Relaxed surfaces of CaNiAs2 (Cmcm)

Miller indices refer to the conventional cell with roughly a = 4.2 Å, b = 16.2 Å, c = 4.5 Å. A slab's termination, or an adsorbate's site, needn't be the most stable one. Unless it was free, the lattice is the bulk crystal's, which may come from another functional.

A (001) slab with OH added as an adsorbate (16 As, 8 Ca, 1 H, 8 Ni and 1 O atoms), relaxed in r2SCAN with the first 16 atoms held:
34
Lattice="2.1079 7.9651 0 -8.4316 0 0 0 0 21.6982" pbc="T T F"
As -6.323 3.99 6.21
As -2.107 3.99 6.21
As -4.215 7.325 6.409
As 0 7.325 6.409
Ca -4.215 1.731 6.479
Ca 0.001 1.731 6.479
Ni -4.215 5.006 6.55
Ni 0.001 5.006 6.55
Ni -6.324 2.977 8.442
Ni -2.108 2.977 8.442
Ca -6.323 6.298 8.447
Ca -2.107 6.298 8.447
As -6.323 0.692 8.476
As -2.107 0.692 8.476
As -4.216 3.951 8.591
As 0 3.951 8.591
As -6.367 4.047 10.606
As -2.062 4.055 10.611
Ni 0 5.147 10.63
As -0.005 7.46 10.625
Ca -4.226 1.77 10.673
As -4.213 7.412 10.661
Ni -4.215 5.071 10.773
Ca 0.001 1.705 11.288
Ca -6.386 6.508 12.639
Ca -2.065 6.6 12.582
Ni -6.316 3.451 12.82
Ni -2.179 3.454 12.822
As -4.232 4.422 13.076
As -0.041 4.376 13.057
O -0.035 0.588 13.206
As -5.404 1.536 13.604
As -3.094 1.536 13.612
H -0.051 1.14 13.989

A (001) slab with OH added as an adsorbate (16 As, 8 Ca, 1 H, 8 Ni and 1 O atoms), relaxed in r2SCAN with the first 16 atoms held:
34
Lattice="2.1079 7.9651 0 -8.4316 0 0 0 0 21.6982" pbc="T T F"
As -6.323 3.99 6.21
As -2.107 3.99 6.21
As -4.215 7.325 6.409
As 0 7.325 6.409
Ca -4.215 1.731 6.479
Ca 0.001 1.731 6.479
Ni -4.215 5.006 6.55
Ni 0.001 5.006 6.55
Ni -6.324 2.977 8.442
Ni -2.108 2.977 8.442
Ca -6.323 6.298 8.447
Ca -2.107 6.298 8.447
As -6.323 0.692 8.476
As -2.107 0.692 8.476
As -4.216 3.951 8.591
As 0 3.951 8.591
Ca -4.24 1.672 10.583
As -6.337 4.007 10.6
As -2.102 3.983 10.63
Ca -0.05 1.63 10.722
Ni -4.224 4.97 10.75
As -4.364 7.246 10.717
Ni -0.004 4.971 10.811
As -0.054 7.298 10.954
Ni -6.411 2.899 12.605
As -6.076 0.621 12.725
Ni -2.178 2.879 12.667
Ca -2.18 6.15 12.737
Ca -6.332 6.133 12.832
As -4.272 3.896 12.954
As -0.064 3.857 13.033
As -2.351 0.659 13.122
O -0.731 0.007 13.993
H -0.107 0.746 14.062

A (001) slab with OH added as an adsorbate (16 As, 8 Ca, 1 H, 8 Ni and 1 O atoms), relaxed in r2SCAN with the first 16 atoms held:
34
Lattice="2.1079 7.9651 0 -8.4316 0 0 0 0 21.6982" pbc="T T F"
As -6.323 3.99 6.21
As -2.107 3.99 6.21
As -4.215 7.325 6.409
As 0 7.325 6.409
Ca -4.215 1.731 6.479
Ca 0.001 1.731 6.479
Ni -4.215 5.006 6.55
Ni 0.001 5.006 6.55
Ni -6.324 2.977 8.442
Ni -2.108 2.977 8.442
Ca -6.323 6.298 8.447
Ca -2.107 6.298 8.447
As -6.323 0.692 8.476
As -2.107 0.692 8.476
As -4.216 3.951 8.591
As 0 3.951 8.591
As -6.332 4.043 10.605
As -2.102 4.026 10.598
Ca 0.006 1.636 10.723
Ca -4.219 1.652 10.659
As -4.26 7.259 10.727
As 0.044 7.273 10.726
Ni -4.219 4.975 10.78
Ni 0.001 4.993 10.762
Ni -6.321 2.924 12.601
Ni -2.102 2.917 12.606
As -6.228 0.636 12.744
As -2.197 0.635 12.751
Ca -2.104 6.222 12.766
As -4.203 3.892 12.945
As -0.005 3.907 12.94
Ca -6.323 6.279 13.219
O -6.316 6.447 15.2
H -6.311 6.505 16.152

A (001) slab (16 As, 8 Ca and 8 Ni atoms), relaxed in r2SCAN with the first 16 atoms held:
32
Lattice="2.1079 7.9651 0 -8.4316 0 0 0 0 21.6982" pbc="T T F"
As -6.323 3.99 6.21
As -2.107 3.99 6.21
As -4.215 7.325 6.409
As 0 7.325 6.409
Ca -4.215 1.731 6.479
Ca 0.001 1.731 6.479
Ni -4.215 5.006 6.55
Ni 0.001 5.006 6.55
Ni -6.324 2.977 8.442
Ni -2.108 2.977 8.442
Ca -6.323 6.298 8.447
Ca -2.107 6.298 8.447
As -6.323 0.692 8.476
As -2.107 0.692 8.476
As -4.216 3.951 8.591
As 0 3.951 8.591
As -6.344 4.026 10.618
As -2.08 4.049 10.62
Ca -4.214 1.725 10.66
Ca 0.005 1.758 10.698
Ni 0.01 5.112 10.651
As -4.24 7.406 10.72
As 0.034 7.44 10.696
Ni -4.222 5.065 10.757
Ca -6.378 6.349 12.57
Ca -2.057 6.453 12.605
Ni -6.256 3.237 12.782
Ni -2.162 3.235 12.777
As 0.003 4.139 12.975
As -4.207 4.313 13.038
As -5.384 1.268 13.525
As -3.026 1.256 13.518

A (001) slab with CO2H added as an adsorbate (16 As, 1 C, 8 Ca, 1 H, 8 Ni and 2 O atoms), relaxed in r2SCAN with the first 16 atoms held:
36
Lattice="2.1079 7.9651 0 -8.4316 0 0 0 0 21.6982" pbc="T T F"
As -6.323 3.99 6.21
As -2.107 3.99 6.21
As -4.215 7.325 6.409
As 0 7.325 6.409
Ca -4.215 1.731 6.479
Ca 0.001 1.731 6.479
Ni -4.215 5.006 6.55
Ni 0.001 5.006 6.55
Ni -6.324 2.977 8.442
Ni -2.108 2.977 8.442
Ca -6.323 6.298 8.447
Ca -2.107 6.298 8.447
As -6.323 0.692 8.476
As -2.107 0.692 8.476
As -4.216 3.951 8.591
As 0 3.951 8.591
As -6.325 4.045 10.601
Ca -0.034 1.656 10.743
As -2.106 3.994 10.658
Ni -4.197 5.01 10.686
Ni -0.018 5.015 10.687
As -4.188 7.274 10.695
As -0.034 7.291 10.712
Ca -4.185 1.657 10.752
Ni -6.323 2.84 12.557
Ca -6.342 6.275 12.69
As -6.33 0.565 12.779
As -2.104 0.649 12.781
As -4.353 3.977 12.848
As 0.129 3.969 12.845
Ni -2.114 3.108 12.857
Ca -2.088 6.225 12.958
C -2.112 3.781 14.62
O -2.109 4.991 14.933
O -2.116 2.888 15.622
H -2.115 3.396 16.453

A (001) slab with CO2H added as an adsorbate (16 As, 1 C, 8 Ca, 1 H, 8 Ni and 2 O atoms), relaxed in r2SCAN with the first 16 atoms held:
36
Lattice="2.1079 7.9651 0 -8.4316 0 0 0 0 21.6982" pbc="T T F"
As -6.323 3.99 6.21
As -2.107 3.99 6.21
As -4.215 7.325 6.409
As 0 7.325 6.409
Ca -4.215 1.731 6.479
Ca 0.001 1.731 6.479
Ni -4.215 5.006 6.55
Ni 0.001 5.006 6.55
Ni -6.324 2.977 8.442
Ni -2.108 2.977 8.442
Ca -6.323 6.298 8.447
Ca -2.107 6.298 8.447
As -6.323 0.692 8.476
As -2.107 0.692 8.476
As -4.216 3.951 8.591
As 0 3.951 8.591
As -2.1 4.098 10.568
As -4.225 7.415 10.607
As -0.002 7.421 10.642
Ca -4.219 1.747 10.733
Ni -4.272 5.085 10.679
Ni 0.044 5.084 10.665
As -6.34 3.922 10.784
Ca -0.03 1.725 10.94
Ca -6.392 6.482 12.629
Ca -2.131 6.488 12.564
Ni -2.222 3.424 12.741
As -4.356 4.312 12.967
As -0.043 4.308 12.993
O -8.186 0.725 13.093
Ni -6.39 2.896 13.08
As -2.775 1.405 13.539
C -7.629 1.656 13.741
As -5.058 1.105 13.77
O -7.971 1.659 15.039
H -7.491 2.382 15.467

A (001) slab with CO2H added as an adsorbate (16 As, 1 C, 8 Ca, 1 H, 8 Ni and 2 O atoms), relaxed in r2SCAN with the first 16 atoms held:
36
Lattice="2.1079 7.9651 0 -8.4316 0 0 0 0 21.6982" pbc="T T F"
As -6.323 3.99 6.21
As -2.107 3.99 6.21
As -4.215 7.325 6.409
As 0 7.325 6.409
Ca -4.215 1.731 6.479
Ca 0.001 1.731 6.479
Ni -4.215 5.006 6.55
Ni 0.001 5.006 6.55
Ni -6.324 2.977 8.442
Ni -2.108 2.977 8.442
Ca -6.323 6.298 8.447
Ca -2.107 6.298 8.447
As -6.323 0.692 8.476
As -2.107 0.692 8.476
As -4.216 3.951 8.591
As 0 3.951 8.591
Ca -4.258 1.529 10.633
As -2.166 3.975 10.639
As -6.259 3.962 10.656
As 0.025 7.208 10.686
Ca 0.061 1.604 10.767
Ni 0.009 4.908 10.774
As -4.222 6.957 10.954
Ni -4.21 4.581 11.622
As -2.147 0.63 12.716
Ni -6.24 2.924 12.682
Ni -2.125 2.958 12.672
As -6.239 0.598 12.805
Ca -1.985 6.19 12.882
As 0.034 3.911 12.99
Ca -6.432 6.253 12.959
As -4.178 3.506 13.719
C -4.329 5.238 14.66
O -5.37 5.827 14.96
O -3.137 5.85 15.029
H -3.393 6.68 15.469
